Relaxed point defects in GeInAsS (P63mc)

Each is one defect in a periodic cell, named by the atoms that it adds and removes. Nearby atoms may have rearranged, and its site needn't be the most stable one. Unless it was free, the lattice is the bulk crystal's, which may come from another functional.

Ge in place of one S atom (As14Ge15In14S13, charge -1, atomic moments summing to 0.6 μB), loosely relaxed in r2SCAN+rVV10:
56
Lattice="7.6228 6.6015 0 -1.9057 9.9023 0 0 0 15.9869" pbc="T T T"
As 1.907 5.456 1.606
As 5.737 5.526 1.594
As -0.037 8.806 1.595
As 3.832 8.819 1.604
As 1.857 12.098 1.586
As 5.718 12.054 1.584
As -0.008 2.198 1.703
Ge 3.785 13.199 2.64
Ge -0.02 6.593 2.677
Ge 3.792 6.609 2.685
Ge 1.877 9.895 2.686
Ge 1.892 3.299 2.824
Ge 7.604 6.593 2.817
Ge 5.689 9.91 2.825
In 3.779 13.181 5.242
In -0.004 6.552 5.29
In 3.814 6.636 5.305
In 1.849 9.894 5.305
In 1.834 3.23 5.527
In 7.586 6.667 5.514
In 5.774 9.863 5.52
S 5.62 5.412 6.502
S 1.936 5.557 6.504
S 0.022 8.707 6.509
S 3.714 8.805 6.527
S 1.991 12.054 6.534
S 5.677 12.198 6.507
Ge -0.02 2.18 6.983
As 0.011 4.402 9.406
As 3.816 4.406 9.418
As 1.908 7.714 9.408
As 5.739 7.72 9.399
As -0.002 11.019 9.405
As 3.832 11.014 9.416
As 5.722 14.318 9.413
Ge 1.926 3.306 10.535
Ge 0.021 6.614 10.535
Ge 3.818 6.608 10.528
Ge -1.885 9.906 10.532
Ge 1.944 9.903 10.531
Ge 5.744 9.906 10.535
Ge 3.836 13.21 10.534
In 1.92 3.301 13.167
In 0.025 6.611 13.171
In 3.82 6.601 13.163
In -1.888 9.907 13.163
In 1.931 9.899 13.168
In 5.744 9.904 13.169
In 3.832 13.202 13.165
S 0.019 4.404 14.379
S 3.826 4.394 14.37
S 1.925 7.705 14.397
S 5.73 7.703 14.369
S 0.015 11.004 14.371
S 3.836 11.004 14.376
S 5.729 14.309 14.373

In in place of one S atom (As14Ge14In15S13, charge +1), relaxed in r2SCAN+rVV10:
56
Lattice="7.6228 6.6015 0 -1.9057 9.9023 0 0 0 15.9869" pbc="T T T"
As 0.019 2.152 1.231
As 5.701 5.443 1.408
As 1.903 5.519 1.403
As 0.056 8.759 1.426
As 1.967 12.048 1.439
As 5.748 12.102 1.445
As 3.815 8.735 1.457
Ge 1.883 3.266 2.381
Ge 5.771 9.847 2.422
Ge 5.715 16.495 2.41
Ge 3.803 6.538 2.566
Ge 0.009 6.594 2.577
Ge 1.924 9.872 2.572
Ge 3.828 13.179 2.568
In 0.08 0.237 5.023
In 1.697 3.107 4.992
In 5.917 9.745 5.061
In 3.796 6.478 5.206
In -0.02 6.617 5.222
In 1.968 9.897 5.217
In 3.869 13.217 5.212
S 1.834 5.306 6.325
S 5.874 5.597 6.337
S 3.929 8.735 6.324
S 1.82 12.169 6.293
S -0.04 8.883 6.365
S 5.746 11.957 6.357
In -0.099 2.224 7.779
As 1.875 7.709 9.526
As 3.826 11.04 9.537
As 3.787 4.42 9.554
As 5.68 14.345 9.568
As -0.014 4.459 9.691
As 5.655 7.711 9.715
As -0.028 11.033 9.668
Ge 1.933 3.345 10.748
Ge 3.706 6.578 10.73
Ge -0.017 6.706 10.726
Ge 1.969 9.894 10.657
Ge 3.799 13.223 10.688
Ge 7.605 6.586 10.76
Ge 5.684 9.95 10.755
In 1.922 9.909 13.299
In 3.803 13.229 13.326
In 1.917 3.337 13.366
In 3.761 6.603 13.359
In 7.619 6.601 13.376
In 0.014 6.66 13.364
In 5.7 9.944 13.37
S -0.003 4.441 14.529
S 5.689 7.717 14.501
S 0.02 11.013 14.503
S 3.785 11.035 14.54
S 3.818 4.413 14.571
S 1.907 7.754 14.584
S 5.697 14.306 14.563

In in place of one S atom (As14Ge14In15S13, charge +3), relaxed in r2SCAN+rVV10:
56
Lattice="7.6228 6.6015 0 -1.9057 9.9023 0 0 0 15.9869" pbc="T T T"
As -0.007 2.181 1.361
As 1.9 5.531 1.524
As 0.056 8.782 1.539
As 5.697 5.461 1.553
As 3.804 8.76 1.564
As 1.962 12.078 1.569
As 5.719 12.123 1.566
Ge 0.001 0.029 2.499
Ge 1.86 3.276 2.475
Ge 5.753 9.871 2.534
Ge -0.005 6.607 2.681
Ge 3.796 6.572 2.685
Ge 1.918 9.895 2.694
Ge 3.818 13.203 2.721
In 1.833 3.24 5.131
In 0.033 0.049 5.155
In 5.781 9.84 5.2
In 3.791 6.539 5.321
In -0.025 6.61 5.319
In 1.935 9.902 5.333
In 3.84 13.209 5.364
S 1.847 5.389 6.48
S 5.8 5.577 6.503
S 3.883 8.764 6.488
S -0.043 8.857 6.502
S 5.744 12.012 6.519
S 1.824 12.145 6.467
In -0.032 2.212 7.685
As 1.902 7.729 9.309
As 3.791 4.365 9.42
As 3.849 11.033 9.41
As 5.666 14.345 9.414
As -0.017 4.336 9.63
As 5.771 7.755 9.626
As -0.077 11.052 9.614
Ge 3.757 6.577 10.482
Ge 0.004 6.685 10.481
Ge 1.978 9.885 10.482
Ge 3.816 13.207 10.582
Ge 1.961 3.336 10.715
Ge 5.646 9.944 10.725
Ge 5.723 16.436 10.712
In 0.003 6.601 13.139
In 3.826 6.613 13.138
In 1.906 9.915 13.144
In 3.815 13.203 13.222
In 1.928 3.31 13.335
In 5.721 16.479 13.336
In 5.687 9.921 13.353
S 1.909 7.708 14.31
S -0.001 4.451 14.426
S 3.847 4.457 14.415
S 5.683 7.68 14.432
S 0.038 10.981 14.433
S 3.74 11.017 14.448
S 5.743 14.246 14.428

In in place of one S atom (As14Ge14In15S13, charge -1), relaxed in r2SCAN+rVV10:
56
Lattice="7.6228 6.6015 0 -1.9057 9.9023 0 0 0 15.9869" pbc="T T T"
As -0.086 2.231 1.439
As 5.671 5.521 1.447
As 1.859 5.519 1.473
As -0.002 8.808 1.48
As 3.792 8.816 1.536
As 1.892 12.093 1.472
As 5.698 12.103 1.535
Ge 1.842 3.298 2.54
Ge 7.577 6.622 2.546
Ge -0.038 6.627 2.626
Ge 3.752 6.592 2.601
Ge 1.867 9.924 2.627
Ge 3.762 13.25 2.578
Ge 5.67 9.913 2.716
In 1.72 2.893 5.141
In 0.265 0.303 5.152
In 3.728 6.512 5.239
In 3.834 13.405 5.197
In -0.016 6.57 5.254
In 1.949 9.95 5.264
In 5.816 9.841 5.414
S 1.805 5.204 6.335
S 5.87 5.766 6.346
S 3.706 8.7 6.448
S 0.046 8.78 6.425
S 1.965 12.208 6.388
S 5.62 12.212 6.418
In -0.213 2.298 7.592
As 3.826 4.407 9.527
As 1.9 7.682 9.524
As -0.01 11.006 9.505
As 3.864 10.996 9.52
As 5.714 14.33 9.533
As 0.023 4.411 9.61
As 5.7 7.69 9.638
Ge 1.972 9.891 10.643
Ge 3.84 13.195 10.637
Ge 1.963 3.284 10.651
Ge 0.007 6.649 10.682
Ge 3.741 6.574 10.706
Ge -1.877 9.895 10.676
Ge 5.733 9.915 10.705
In 1.952 3.277 13.277
In 0.065 6.623 13.318
In 3.773 6.562 13.329
In 1.986 9.844 13.289
In -1.864 9.879 13.297
In 5.735 9.903 13.324
In 3.845 13.179 13.27
S 3.846 4.349 14.506
S 0.046 4.391 14.469
S 5.727 7.672 14.451
S 0.05 10.977 14.465
S 3.846 11.009 14.524
S 5.731 14.284 14.493
S 1.935 7.691 14.602

In in place of one S atom (As14Ge14In15S13, charge -3), relaxed in r2SCAN+rVV10:
56
Lattice="7.6228 6.6015 0 -1.9057 9.9023 0 0 0 15.9869" pbc="T T T"
As 1.908 5.467 1.549
As 5.728 5.531 1.499
As -0.024 8.81 1.534
As 3.843 8.828 1.531
As 1.875 12.09 1.505
As 5.739 12.076 1.526
As -0.008 2.2 1.596
Ge -0.007 6.608 2.635
Ge 3.802 6.616 2.624
Ge 1.893 9.899 2.624
Ge 3.789 13.212 2.561
Ge 1.898 3.286 2.754
Ge 7.593 6.597 2.751
Ge 5.704 9.917 2.77
In 0.005 6.564 5.25
In 3.829 6.655 5.249
In 3.78 13.224 5.165
In 1.858 9.911 5.25
In -0.046 0.235 5.444
In 1.719 3.13 5.443
In 5.886 9.814 5.466
S 5.633 5.432 6.443
S 1.956 5.522 6.387
S 0.005 8.733 6.416
S 2 12.081 6.445
S 5.66 12.215 6.414
S 3.717 8.828 6.458
In -0.027 2.223 7.425
As 0.039 4.413 9.436
As 5.728 7.7 9.448
As 3.813 4.434 9.506
As 1.883 7.682 9.522
As -0.011 11.006 9.452
As 3.839 10.999 9.483
As 5.736 14.31 9.515
Ge 0.005 0.004 10.585
Ge 1.938 3.296 10.576
Ge 1.957 9.883 10.632
Ge 5.771 9.91 10.552
Ge 3.831 13.204 10.587
Ge 0.016 6.605 10.688
Ge 3.778 6.624 10.676
In 1.919 3.302 13.202
In 5.736 9.91 13.18
In 3.82 13.194 13.213
In 5.713 16.499 13.208
In 3.678 6.574 13.317
In 0.087 6.701 13.332
In 1.962 9.801 13.288
S 0.014 4.398 14.41
S 5.694 7.704 14.376
S 0.009 10.992 14.393
S 3.86 11.008 14.439
S 3.819 4.33 14.473
S 5.683 14.322 14.456
S 1.923 7.72 14.742

In in place of one S atom (As14Ge14In15S13, charge +2, atomic moments summing to 0.6 μB), relaxed in r2SCAN+rVV10:
56
Lattice="7.6228 6.6015 0 -1.9057 9.9023 0 0 0 15.9869" pbc="T T T"
As 0.012 2.156 1.27
As 1.906 5.51 1.441
As 0.061 8.757 1.448
As 5.704 5.44 1.451
As 3.814 8.737 1.49
As 1.971 12.048 1.478
As 5.736 12.097 1.487
Ge 1.878 3.255 2.398
Ge -1.899 9.9 2.417
Ge 5.769 9.843 2.453
Ge 3.805 6.542 2.597
Ge 0.005 6.59 2.6
Ge 1.92 9.868 2.608
Ge 3.826 13.182 2.619
In 1.752 3.139 5.037
In 0.074 0.159 5.058
In 5.857 9.773 5.111
In 3.798 6.493 5.233
In -0.015 6.599 5.243
In 1.957 9.89 5.251
In 3.859 13.205 5.263
S 1.848 5.325 6.365
S 5.851 5.585 6.378
S 3.909 8.733 6.377
S -0.037 8.859 6.401
S 5.749 11.971 6.408
S 1.824 12.149 6.352
In -0.07 2.228 7.744
As 1.885 7.73 9.448
As 3.786 4.402 9.505
As 3.829 11.051 9.497
As 5.668 14.354 9.518
As -0.022 4.413 9.684
As 5.705 7.745 9.696
As -0.055 11.052 9.668
Ge 3.726 6.582 10.636
Ge -0.011 6.708 10.636
Ge 1.971 9.9 10.601
Ge 3.8 13.228 10.663
Ge 1.943 3.354 10.754
Ge 5.659 9.961 10.763
Ge 5.706 16.473 10.761
In 0.005 6.644 13.281
In 3.787 6.619 13.277
In 1.91 9.925 13.252
In 3.805 13.23 13.3
In 1.918 3.334 13.373
In 7.619 6.603 13.38
In 5.692 9.943 13.384
S 3.827 4.445 14.521
S -0.005 4.456 14.503
S 1.903 7.745 14.48
S 5.683 7.71 14.494
S 0.024 11.01 14.497
S 3.762 11.039 14.52
S 5.715 14.292 14.522

In in place of one S atom (As14Ge14In15S13, charge -2, atomic moments summing to 0.6 μB), relaxed in r2SCAN+rVV10:
56
Lattice="7.6228 6.6015 0 -1.9057 9.9023 0 0 0 15.9869" pbc="T T T"
As -0.048 2.23 1.515
As 1.885 5.491 1.532
As 5.692 5.524 1.479
As -0.008 8.809 1.509
As 3.817 8.822 1.535
As 1.881 12.095 1.496
As 5.717 12.094 1.543
Ge -0.023 6.622 2.642
Ge 3.779 6.611 2.627
Ge 7.585 6.619 2.631
Ge 1.882 9.914 2.63
Ge 3.773 13.232 2.584
Ge 1.87 3.286 2.667
Ge 5.682 9.915 2.75
In 3.806 13.299 5.196
In 0.081 0.311 5.274
In 1.734 2.977 5.316
In -0.011 6.564 5.261
In 3.77 6.577 5.259
In 1.887 9.92 5.261
In 5.806 9.767 5.449
S 1.884 5.359 6.363
S 5.758 5.584 6.399
S -0.011 8.766 6.413
S 2.001 12.124 6.445
S 5.646 12.171 6.407
S 3.671 8.749 6.486
In -0.084 2.285 7.486
As 0.039 4.428 9.528
As 3.827 4.424 9.505
As 1.891 7.687 9.516
As 5.719 7.703 9.532
As -0.01 11.012 9.474
As 3.855 11.003 9.495
As 5.73 14.321 9.516
Ge 1.959 3.298 10.61
Ge -1.888 9.904 10.623
Ge 1.967 9.892 10.629
Ge 5.758 9.92 10.621
Ge 3.84 13.204 10.606
Ge 0.015 6.637 10.685
Ge 3.763 6.603 10.677
In 1.941 3.291 13.236
In -1.885 9.893 13.246
In 5.737 9.905 13.243
In 3.833 13.19 13.236
In 3.735 6.572 13.313
In 0.073 6.654 13.324
In 1.98 9.83 13.281
S 0.033 4.391 14.436
S 5.715 7.69 14.412
S 0.034 10.985 14.423
S 3.835 4.346 14.484
S 3.86 11.012 14.476
S 5.709 14.306 14.468
S 1.931 7.707 14.657

In in place of one As atom (As13Ge14In15S14, charge -2), loosely relaxed in r2SCAN+rVV10:
56
Lattice="7.6228 6.6015 0 -1.9057 9.9023 0 0 0 15.9869" pbc="T T T"
In 0.005 2.19 0.924
As 1.974 5.504 1.634
As 3.769 8.841 1.634
As 5.674 5.447 1.668
As -0.021 8.737 1.655
As 1.961 12.085 1.655
As 5.7 12.155 1.662
Ge 1.855 3.253 2.609
Ge 7.583 6.665 2.619
Ge 5.766 9.88 2.603
Ge 0.034 6.557 2.717
Ge 3.807 6.654 2.73
Ge 1.845 9.892 2.727
Ge 3.796 13.198 2.793
In 5.678 9.908 5.244
In 1.928 3.301 5.251
In -0.006 6.595 5.345
In 5.69 16.468 5.253
In 3.789 6.6 5.366
In 1.893 9.899 5.36
In 3.788 13.195 5.416
S -0.01 2.199 6.471
S 1.894 5.484 6.579
S 5.701 5.512 6.597
S -0.023 8.795 6.564
S 3.805 8.81 6.584
S 1.88 12.085 6.611
S 5.724 12.088 6.575
As 1.918 7.699 9.414
As 0.012 4.392 9.467
As 3.822 4.387 9.465
As 5.727 7.701 9.474
As 0.004 11.002 9.474
As 3.834 11.015 9.468
As 5.712 14.312 9.465
Ge 1.929 3.295 10.597
Ge 0.025 6.608 10.556
Ge 3.816 6.59 10.57
Ge -1.885 9.899 10.601
Ge 1.942 9.884 10.564
Ge 5.742 9.897 10.595
Ge 3.834 13.201 10.604
In 0.002 0.026 13.237
In 1.911 3.321 13.231
In -0.001 6.633 13.183
In 3.804 6.629 13.203
In 1.922 9.914 13.201
In 5.729 9.917 13.228
In 3.816 13.215 13.239
S 0.003 4.447 14.42
S 3.811 4.424 14.425
S 1.894 7.712 14.411
S 5.706 7.719 14.448
S 0.017 11.02 14.438
S 3.825 11.009 14.432
S 5.723 14.326 14.424

In in place of one As atom (As13Ge14In15S14, charge -1, atomic moments summing to 0.5 μB), relaxed in r2SCAN+rVV10:
56
Lattice="7.6228 6.6015 0 -1.9057 9.9023 0 0 0 15.9869" pbc="T T T"
In -0.009 2.187 1.319
As 5.628 5.427 1.576
As 1.991 5.536 1.562
As -0.008 8.694 1.569
As 3.725 8.849 1.563
As 1.983 12.052 1.562
As 5.694 12.196 1.57
Ge 1.993 3.329 2.557
Ge 5.627 9.974 2.554
Ge 5.67 16.392 2.56
Ge 0.035 6.533 2.673
Ge 3.817 6.676 2.684
Ge 1.808 9.885 2.681
Ge 3.78 13.193 2.727
In 1.951 3.316 5.182
In 5.665 9.922 5.177
In 5.694 16.441 5.183
In -0.002 6.584 5.302
In 3.798 6.608 5.315
In 1.883 9.895 5.309
In 3.789 13.194 5.352
S -0.007 2.195 6.323
S 1.907 5.477 6.511
S 5.71 5.513 6.523
S -0.03 8.792 6.5
S 3.81 8.819 6.507
S 1.875 12.088 6.535
S 5.719 12.078 6.51
As 0.006 4.403 9.508
As 3.821 4.41 9.526
As 1.913 7.709 9.518
As 5.731 7.714 9.507
As -0.003 11.011 9.509
As 3.819 11.009 9.518
As 5.729 14.315 9.52
Ge 1.923 3.301 10.633
Ge 0.022 6.595 10.636
Ge 3.84 6.611 10.635
Ge -1.888 9.91 10.641
Ge 1.919 9.908 10.631
Ge 5.741 9.903 10.635
Ge 3.838 13.205 10.634
In 0.012 0.023 13.276
In 1.913 3.316 13.268
In 0.01 6.612 13.27
In 3.828 6.622 13.272
In 1.915 9.919 13.268
In 5.736 9.912 13.27
In 3.822 13.218 13.263
S 0.009 4.413 14.496
S 3.817 4.411 14.464
S 1.914 7.716 14.465
S 5.731 7.722 14.507
S 0.006 11.025 14.499
S 3.828 11.015 14.464
S 5.722 14.321 14.466

In in place of one Ge atom (As14Ge13In15S14, charge -1), relaxed in r2SCAN+rVV10:
56
Lattice="7.6228 6.6015 0 -1.9057 9.9023 0 0 0 15.9869" pbc="T T T"
As 0.131 8.712 1.447
As 0.009 2.361 1.458
As 5.576 5.419 1.454
As 1.905 5.501 1.594
As 3.87 8.823 1.582
As 1.884 12.053 1.588
As 5.683 12.149 1.601
Ge 3.805 6.607 2.647
In 7.615 6.599 2.589
Ge 1.887 3.304 2.659
Ge -0.011 6.618 2.66
Ge 1.903 9.848 2.653
Ge 5.756 9.946 2.658
Ge 3.734 13.232 2.662
In 1.868 3.284 5.293
In -0.011 6.641 5.292
In 3.835 6.59 5.284
In 1.879 9.873 5.286
In 5.739 9.903 5.288
In 3.783 13.235 5.292
In 7.612 6.593 5.351
S 1.903 5.506 6.478
S 3.82 8.805 6.483
S 1.891 12.087 6.485
S 5.702 12.118 6.481
S -0.012 2.225 6.575
S 5.682 5.487 6.584
S 0.019 8.793 6.588
As -0.002 4.408 9.507
As 3.809 4.395 9.509
As 1.915 7.704 9.506
As 5.718 7.707 9.503
As 0.002 11.004 9.505
As 3.813 11.006 9.503
As 5.715 14.304 9.507
Ge 1.913 3.296 10.625
Ge 0.017 6.604 10.623
Ge 3.832 6.594 10.622
Ge -1.892 9.899 10.62
Ge 1.923 9.901 10.623
Ge 5.73 9.902 10.625
Ge 3.825 13.197 10.629
In 3.826 6.594 13.249
In 1.898 3.301 13.251
In 0.011 6.613 13.25
In -1.898 9.904 13.252
In 1.916 9.901 13.254
In 5.727 9.906 13.257
In 3.813 13.207 13.259
S 3.799 4.392 14.449
S 1.927 7.698 14.448
S 0 4.42 14.451
S 5.724 7.702 14.457
S 0.005 11.001 14.455
S 3.817 11.004 14.458
S 5.721 14.307 14.457

As in place of one Ge atom (As33Ge31In32S32, charge +1), relaxed in r2SCAN+rVV10:
128
Lattice="15.2456 0 0 7.6228 13.203 0 0 0 15.9869" pbc="T T T"
As 3.807 2.211 1.485
As 7.612 2.202 1.498
As 11.409 2.207 1.486
As 15.226 2.19 1.532
As 5.703 5.496 1.497
As 9.511 5.5 1.5
As 13.333 5.501 1.5
As 17.135 5.497 1.5
As 7.608 8.786 1.487
As 11.423 8.805 1.499
As 15.235 8.804 1.508
As 19.048 8.81 1.5
As 9.505 12.107 1.538
As 13.323 12.1 1.502
As 17.147 12.103 1.499
As 20.959 12.111 1.531
Ge 3.814 0.028 2.631
Ge 7.611 0.005 2.621
Ge 11.406 0.025 2.635
Ge 1.917 3.3 2.632
Ge 5.709 3.3 2.624
Ge 9.509 3.303 2.626
Ge 13.292 3.305 2.634
Ge 7.605 6.591 2.624
Ge 11.413 6.595 2.624
Ge 15.234 6.603 2.626
Ge 19.049 6.599 2.62
Ge 5.72 9.879 2.632
Ge 9.502 9.87 2.632
Ge 13.327 9.901 2.627
Ge 17.14 9.904 2.625
As 15.231 0.002 2.698
In 3.833 0.011 5.257
In 7.616 -0.001 5.255
In 11.396 0.014 5.261
In 1.924 3.322 5.259
In 5.715 3.305 5.259
In 9.515 3.305 5.26
In 13.306 3.324 5.26
In 7.618 6.595 5.259
In 11.428 6.601 5.257
In 15.239 6.61 5.258
In 19.051 6.602 5.254
In 5.708 9.868 5.258
In 9.528 9.872 5.259
In 13.341 9.9 5.258
In 17.14 9.898 5.257
In 15.241 0 5.389
S 15.237 2.227 6.44
S 9.543 12.09 6.444
S 20.934 12.09 6.44
S 3.805 2.2 6.468
S 7.614 2.197 6.463
S 11.424 2.204 6.47
S 5.707 5.505 6.462
S 9.525 5.504 6.465
S 13.334 5.511 6.467
S 17.142 5.51 6.465
S 7.619 8.8 6.468
S 11.434 8.8 6.465
S 15.239 8.803 6.471
S 19.044 8.8 6.465
S 13.336 12.099 6.465
S 17.138 12.097 6.465
As 1.906 1.101 9.521
As 5.72 1.101 9.521
As 9.531 1.101 9.521
As 13.345 1.101 9.521
As 3.812 4.404 9.521
As 7.626 4.403 9.519
As 11.439 4.403 9.52
As 15.249 4.401 9.517
As 5.719 7.705 9.521
As 9.533 7.705 9.521
As 13.346 7.706 9.529
As 17.152 7.706 9.529
As 7.626 11.007 9.521
As 11.436 11.005 9.518
As 15.248 11.002 9.528
As 19.061 11.005 9.519
Ge 0.003 0.004 10.639
Ge 3.813 0.004 10.634
Ge 7.625 0.004 10.638
Ge 11.438 0.004 10.635
Ge 1.907 3.305 10.634
Ge 5.719 3.306 10.634
Ge 9.532 3.306 10.634
Ge 13.344 3.306 10.634
Ge 3.814 6.606 10.638
Ge 7.626 6.606 10.634
Ge 11.437 6.606 10.638
Ge 15.249 6.6 10.641
Ge 5.72 9.909 10.635
Ge 9.532 9.908 10.635
Ge 13.338 9.91 10.642
Ge 17.159 9.91 10.642
In 0 0.001 13.265
In 3.815 0 13.265
In 7.623 0.004 13.268
In 11.433 0 13.265
In 1.908 3.304 13.265
In 5.72 3.302 13.266
In 9.527 3.302 13.266
In 13.34 3.303 13.265
In 3.816 6.6 13.267
In 7.624 6.599 13.266
In 11.432 6.6 13.267
In 15.247 6.597 13.278
In 5.716 9.901 13.265
In 9.531 9.9 13.266
In 13.338 9.905 13.278
In 17.156 9.906 13.279
S 1.907 1.102 14.469
S 5.717 1.103 14.475
S 9.531 1.102 14.474
S 13.34 1.102 14.471
S 3.813 4.401 14.474
S 7.624 4.402 14.476
S 11.435 4.401 14.473
S 15.247 4.391 14.489
S 5.721 7.703 14.474
S 9.529 7.703 14.475
S 13.338 7.7 14.477
S 17.157 7.701 14.478
S 7.624 11.003 14.47
S 11.426 11.009 14.489
S 15.247 11.009 14.479
S 19.068 11.009 14.49

Ge in place of one In atom (As32Ge33In31S32, charge +1), relaxed in r2SCAN+rVV10:
128
Lattice="15.2456 0 0 7.6228 13.203 0 0 0 15.9869" pbc="T T T"
As 3.802 2.205 1.491
As 7.609 2.189 1.525
As 11.418 2.204 1.489
As 5.699 5.507 1.525
As 9.525 5.504 1.525
As 13.33 5.508 1.508
As 17.138 5.511 1.512
As 7.617 8.795 1.492
As 11.435 8.796 1.51
As 15.236 8.8 1.514
As 19.043 8.798 1.507
As 13.332 12.098 1.507
As 17.138 12.097 1.51
As 15.233 2.185 1.574
As 9.505 12.108 1.573
As 20.965 12.106 1.574
Ge 3.819 0.014 2.618
Ge 11.403 0.014 2.617
Ge 1.914 3.313 2.62
Ge 5.701 3.299 2.629
Ge 9.517 3.296 2.63
Ge 13.305 3.312 2.619
Ge 7.613 6.602 2.632
Ge 11.431 6.602 2.645
Ge 15.232 6.603 2.636
Ge 19.038 6.606 2.644
Ge 5.71 9.873 2.619
Ge 9.522 9.874 2.619
Ge 13.333 9.901 2.633
Ge 17.14 9.897 2.632
Ge 15.233 13.189 2.64
Ge 22.858 13.2 2.666
In 3.827 0.04 5.234
In 11.398 0.037 5.234
In 1.942 3.305 5.237
In 13.284 3.303 5.236
In 5.732 9.858 5.236
In 9.507 9.861 5.237
Ge 22.858 13.202 5.212
In 5.71 3.302 5.266
In 9.518 3.3 5.267
In 7.619 6.599 5.268
In 11.435 6.603 5.284
In 15.239 6.602 5.265
In 19.042 6.607 5.285
In 13.334 9.901 5.263
In 17.145 9.901 5.262
In 15.236 13.191 5.282
S 15.236 2.017 6.302
S 9.363 12.195 6.302
S 21.11 12.192 6.301
S 3.798 2.199 6.491
S 7.612 2.197 6.47
S 11.429 2.197 6.491
S 5.709 5.502 6.472
S 9.522 5.498 6.475
S 13.352 5.473 6.483
S 17.125 5.475 6.485
S 7.619 8.807 6.491
S 11.415 8.829 6.484
S 15.239 8.803 6.474
S 19.062 8.833 6.484
S 13.297 12.098 6.481
S 17.175 12.098 6.483
As 1.907 1.101 9.527
As 5.719 1.103 9.523
As 9.532 1.102 9.522
As 13.343 1.101 9.528
As 3.815 4.402 9.522
As 7.626 4.403 9.521
As 11.437 4.402 9.522
As 15.25 4.388 9.512
As 5.722 7.704 9.522
As 9.531 7.704 9.522
As 13.338 7.7 9.516
As 17.161 7.701 9.514
As 7.625 11.005 9.528
As 11.425 11.011 9.513
As 15.248 11.011 9.514
As 19.071 11.011 9.512
Ge 0.002 0.004 10.643
Ge 3.814 0.004 10.638
Ge 7.625 0.007 10.637
Ge 11.436 0.005 10.638
Ge 1.91 3.305 10.638
Ge 5.72 3.306 10.637
Ge 9.53 3.306 10.637
Ge 13.342 3.306 10.638
Ge 3.817 6.605 10.637
Ge 7.626 6.604 10.637
Ge 11.435 6.604 10.637
Ge 15.25 6.6 10.62
Ge 5.719 9.906 10.638
Ge 9.531 9.905 10.638
Ge 13.338 9.91 10.621
Ge 17.159 9.91 10.62
In 0.001 0.001 13.271
In 3.811 0 13.269
In 7.623 0.002 13.267
In 11.436 0.001 13.269
In 1.906 3.3 13.269
In 5.721 3.302 13.268
In 9.527 3.303 13.268
In 13.341 3.3 13.27
In 3.814 6.602 13.267
In 7.624 6.598 13.268
In 11.434 6.6 13.267
In 15.248 6.592 13.259
In 5.719 9.903 13.269
In 9.528 9.903 13.269
In 13.332 9.907 13.259
In 17.16 9.907 13.259
S 1.907 1.101 14.477
S 5.718 1.101 14.474
S 9.53 1.101 14.473
S 13.342 1.101 14.477
S 3.813 4.403 14.473
S 7.624 4.402 14.48
S 11.436 4.402 14.474
S 15.247 4.397 14.482
S 5.719 7.703 14.474
S 9.53 7.702 14.473
S 13.346 7.704 14.46
S 17.149 7.706 14.463
S 7.624 11.004 14.476
S 11.431 11.006 14.482
S 15.246 10.999 14.462
S 19.062 11.006 14.481
